Relaxed structures: Li3Tl2Br5

Films of Li3Tl2Br5 with (010) faces were cut to different thicknesses. Each has the bulk's composition, and bare surfaces. Indices refer to the conventional cell of the ordered crystal (C2/m). The in-plane lattice was held at the bulk's, and all atoms relaxed.

Li3Tl2Br5 (C2/m), relaxed in PBEsol:
{"group": "C2/m", "cell": {"a": 14.361, "b": 4.169, "c": 10.079, "beta": 118.05}, "sites": [["Br", "2d", 0, 0.5, 0.5], ["Br", "4i", 0.1017, 0.5, 0.9326], ["Br", "4i", 0.1556, 0, 0.2953], ["Li", "2a", 0, 0, 0], ["Li", "4i", 0.0676, 0.5, 0.3124], ["Tl", "4i", 0.1793, 0, 0.7479]]}

The (010) surface of Li3Tl2Br5 (C2/m), 4.2 Å film, relaxed in HSE06:
20
Lattice="13.6173 -0.0018 0 -2.6573 9.8546 0 0 0 15.0846" pbc="T T F"
Br -1.329 4.927 5.997
Br 1.196 1.781 6.166
Br 9.764 8.072 6.166
Li 12.532 2.589 6.447
Li -1.572 7.264 6.447
Br 7.452 3.498 6.706
Br 3.508 6.355 6.706
Tl 4.044 0.475 7.093
Tl 6.916 9.377 7.093
Li 5.48 4.926 7.475
Li 0 0 7.61
Tl 1.436 4.451 7.991
Tl 9.524 5.402 7.991
Br 11.645 1.427 8.379
Br -0.685 8.426 8.379
Li 6.565 2.336 8.637
Li 4.395 7.517 8.637
Br 4.284 3.146 8.918
Br 6.676 6.707 8.918
Br 6.809 -0.001 9.087

The (010) surface of Li3Tl2Br5 (C2/m), 4.2 Å film, relaxed in PBEsol:
20
Lattice="13.1049 -0.001 0 -2.5572 9.748 0 0 0 15.0846" pbc="T T F"
Br -1.279 4.874 5.981
Br 1.155 1.758 6.2
Br 9.393 7.989 6.2
Li 11.947 2.511 6.413
Li -1.399 7.236 6.413
Br 7.289 3.469 6.698
Br 3.259 6.278 6.698
Tl 3.988 0.527 7.094
Tl 6.56 9.22 7.094
Li 5.274 4.873 7.403
Li 0 0 7.682
Tl 1.286 4.347 7.991
Tl 9.262 5.4 7.991
Br 11.09 1.403 8.386
Br -0.542 8.344 8.386
Li 6.432 2.361 8.672
Li 4.115 7.386 8.672
Br 4.119 3.115 8.884
Br 6.428 6.632 8.884
Br 6.552 -0.001 9.103

The (010) surface of Li3Tl2Br5 (C2/m), 4.2 Å film, relaxed in r2SCAN:
20
Lattice="13.4271 0.0199 0 -2.6045 9.8183 0 0 0 15.0846" pbc="T T F"
Br -1.302 4.909 5.979
Br 1.191 1.784 6.226
Br 9.632 8.054 6.226
Li 12.299 2.566 6.397
Li -1.477 7.273 6.397
Br 7.452 3.483 6.723
Br 3.371 6.356 6.723
Tl 4.078 0.482 7.045
Tl 6.745 9.356 7.045
Li 5.411 4.919 7.406
Li 0 0 7.679
Tl 1.333 4.437 8.039
Tl 9.489 5.402 8.039
Br 11.387 1.456 8.361
Br -0.564 8.382 8.361
Li 6.539 2.374 8.688
Li 4.283 7.465 8.688
Br 4.22 3.135 8.859
Br 6.602 6.703 8.859
Br 6.714 0.01 9.105

The (010) surface of Li3Tl2Br5 (C2/m), 6.3 Å film, relaxed in HSE06:
30
Lattice="13.6173 -0.0018 0 -2.6573 9.8546 0 0 0 17.1691" pbc="T T F"
Br -1.329 4.927 6.347
Br 7.479 3.566 6.44
Br 3.481 6.286 6.44
Tl 4.013 0.683 6.497
Tl 6.947 9.17 6.497
Br 1.071 1.593 6.648
Br 9.889 8.26 6.648
Li 12.511 2.599 6.776
Li -1.551 7.254 6.776
Li 5.48 4.926 6.917
Li 0 0 8.585
Br 6.809 -0.001 8.585
Br 11.063 1.573 8.585
Li 6.921 2.498 8.585
Br 4.377 3.065 8.585
Tl 1.448 4.726 8.585
Tl 9.512 5.127 8.585
Br 6.583 6.787 8.585
Li 4.039 7.354 8.585
Br -0.103 8.28 8.585
Li 5.48 4.926 10.252
Li 12.511 2.599 10.393
Li -1.551 7.254 10.393
Br 1.071 1.593 10.521
Br 9.889 8.26 10.521
Tl 4.013 0.683 10.672
Br 7.479 3.566 10.729
Br 3.481 6.286 10.729
Tl 6.947 9.17 10.672
Br -1.329 4.927 10.822

The (010) surface of Li3Tl2Br5 (C2/m), 6.3 Å film, relaxed in PBEsol:
30
Lattice="13.1049 -0.001 0 -2.5572 9.748 0 0 0 17.1691" pbc="T T F"
Br 7.301 3.547 6.435
Br -1.279 4.874 6.43
Br 3.247 6.2 6.435
Tl 3.957 0.698 6.561
Tl 6.591 9.049 6.561
Br 1.043 1.578 6.687
Br 9.505 8.169 6.687
Li 11.936 2.521 6.769
Li -1.389 7.226 6.769
Li 5.274 4.873 6.903
Li 0 0 8.585
Br 6.552 -0.001 8.585
Br 10.488 1.51 8.585
Li 6.807 2.51 8.585
Br 4.238 3.042 8.585
Tl 1.331 4.562 8.585
Tl 9.217 5.185 8.585
Br 6.31 6.705 8.585
Li 3.74 7.237 8.585
Br 0.059 8.237 8.585
Li 5.274 4.873 10.266
Li 11.936 2.521 10.4
Li -1.389 7.226 10.4
Br 1.043 1.578 10.482
Br 9.505 8.169 10.482
Tl 3.957 0.698 10.608
Tl 6.591 9.049 10.608
Br 7.301 3.547 10.735
Br -1.279 4.874 10.739
Br 3.247 6.2 10.735

The (010) surface of Li3Tl2Br5 (C2/m), 6.3 Å film, relaxed in r2SCAN:
30
Lattice="13.4271 0.0199 0 -2.6045 9.8183 0 0 0 17.1691" pbc="T T F"
Br 7.43 3.552 6.421
Br -1.302 4.909 6.392
Br 3.392 6.286 6.421
Tl 4.023 0.691 6.519
Tl 6.799 9.148 6.519
Br 1.068 1.599 6.664
Li 12.277 2.572 6.745
Li -1.454 7.266 6.745
Br 9.754 8.239 6.664
Li 5.411 4.919 6.893
Li 0 0 8.585
Br 6.714 0.01 8.585
Br 10.82 1.572 8.585
Li 6.9 2.52 8.585
Br 4.33 3.071 8.585
Tl 1.386 4.648 8.585
Tl 9.436 5.19 8.585
Br 6.492 6.767 8.585
Li 3.922 7.318 8.585
Br 0.002 8.266 8.585
Li 5.411 4.919 10.276
Li 12.277 2.572 10.424
Li -1.454 7.266 10.424
Br 1.068 1.599 10.505
Br 9.754 8.239 10.505
Tl 4.023 0.691 10.65
Tl 6.799 9.148 10.65
Br 7.43 3.552 10.748
Br 3.392 6.286 10.748
Br -1.302 4.909 10.777

The (010) surface of Li3Tl2Br5 (C2/m), 8.3 Å film, relaxed in HSE06:
40
Lattice="13.6173 -0.0018 0 -2.6573 9.8546 0 0 0 19.2537" pbc="T T F"
Br -1.329 4.927 6.01
Br 1.078 1.686 6.429
Br 9.882 8.167 6.429
Li 12.453 2.58 6.538
Br 7.371 3.478 6.519
Br 3.589 6.374 6.519
Li -1.493 7.273 6.538
Tl 4.21 0.845 6.799
Tl 6.75 9.008 6.799
Li 5.48 4.926 7.292
Tl 1.411 4.595 8.012
Tl 9.549 5.257 8.012
Li 0 0 8.146
Br 11.155 1.508 8.344
Br -0.195 8.344 8.344
Br 6.809 -0.001 8.744
Li 6.91 2.51 8.755
Li 4.05 7.342 8.755
Br 4.454 3.203 8.913
Br 6.506 6.65 8.913
Br 1.026 1.723 10.341
Br 9.934 8.129 10.341
Li 12.187 2.414 10.498
Br -1.329 4.927 10.509
Li -1.227 7.439 10.498
Br 7.942 3.416 10.909
Br 3.018 6.437 10.909
Li 5.48 4.926 11.108
Tl 4.069 0.331 11.241
Tl 6.891 9.522 11.241
Li 0 0 11.962
Tl 1.27 4.082 12.455
Tl 9.69 5.771 12.455
Br 11.726 1.446 12.734
Li 6.645 2.345 12.716
Li 4.315 7.508 12.716
Br -0.766 8.407 12.734
Br 4.402 3.24 12.825
Br 6.558 6.612 12.825
Br 6.809 -0.001 13.244

The (010) surface of Li3Tl2Br5 (C2/m), 8.3 Å film, relaxed in PBEsol:
40
Lattice="13.1049 -0.001 0 -2.5572 9.748 0 0 0 19.2537" pbc="T T F"
Br -1.279 4.874 6.062
Br 1.083 1.675 6.449
Br 9.465 8.072 6.449
Li 11.913 2.502 6.511
Li -1.365 7.245 6.511
Br 7.097 3.372 6.567
Br 3.451 6.375 6.567
Tl 4.174 0.945 6.89
Tl 6.374 8.802 6.89
Li 5.274 4.873 7.353
Tl 1.333 4.502 8.039
Tl 9.215 5.245 8.039
Li 0 0 8.175
Br 10.596 1.444 8.311
Br -0.048 8.303 8.311
Li 6.753 2.502 8.843
Li 3.795 7.245 8.843
Br 6.552 -0.001 8.921
Br 4.279 3.193 9.025
Br 6.269 6.554 9.025
Br 0.995 1.681 10.228
Br 9.552 8.066 10.228
Br -1.279 4.874 10.333
Li 11.626 2.371 10.41
Li -1.078 7.376 10.41
Br 7.783 3.428 10.942
Br 2.765 6.319 10.942
Li 5.274 4.873 11.078
Tl 3.941 0.371 11.214
Tl 6.607 9.376 11.214
Li 0 0 11.9
Tl 1.1 3.929 12.364
Tl 9.448 5.818 12.364
Br 11.282 1.5 12.687
Li 6.466 2.371 12.743
Li 4.082 7.376 12.743
Br -0.734 8.247 12.687
Br 4.191 3.199 12.804
Br 6.357 6.548 12.804
Br 6.552 -0.001 13.191

The (010) surface of Li3Tl2Br5 (C2/m), 8.3 Å film, relaxed in r2SCAN:
40
Lattice="13.4271 0.0199 0 -2.6045 9.8183 0 0 0 19.2537" pbc="T T F"
Br -1.302 4.909 6.061
Br 1.083 1.681 6.453
Li 12.237 2.555 6.503
Br 7.303 3.452 6.526
Br 3.519 6.386 6.526
Li -1.414 7.283 6.503
Br 9.74 8.157 6.453
Tl 4.202 0.885 6.807
Tl 6.62 8.954 6.807
Li 5.411 4.919 7.283
Tl 1.372 4.568 8.078
Tl 9.451 5.27 8.078
Li 0 0 8.187
Br 10.911 1.52 8.337
Br -0.089 8.318 8.337
Br 6.714 0.01 8.81
Li 6.876 2.518 8.78
Li 3.947 7.32 8.78
Br 4.397 3.208 8.943
Br 6.426 6.63 8.943
Br 1.014 1.711 10.31
Br 9.808 8.127 10.31
Br -1.302 4.909 10.444
Li 11.963 2.421 10.474
Li -1.14 7.417 10.474
Br 7.927 3.419 10.917
Br 2.895 6.42 10.917
Li 5.411 4.919 11.067
Tl 4.039 0.351 11.176
Tl 6.783 9.487 11.176
Li 0 0 11.971
Tl 1.209 4.035 12.447
Tl 9.614 5.804 12.447
Br 11.535 1.487 12.727
Br -0.712 8.352 12.727
Li 6.601 2.384 12.751
Br 4.328 3.238 12.801
Br 6.494 6.6 12.801
Li 4.221 7.454 12.751
Br 6.714 0.01 13.193
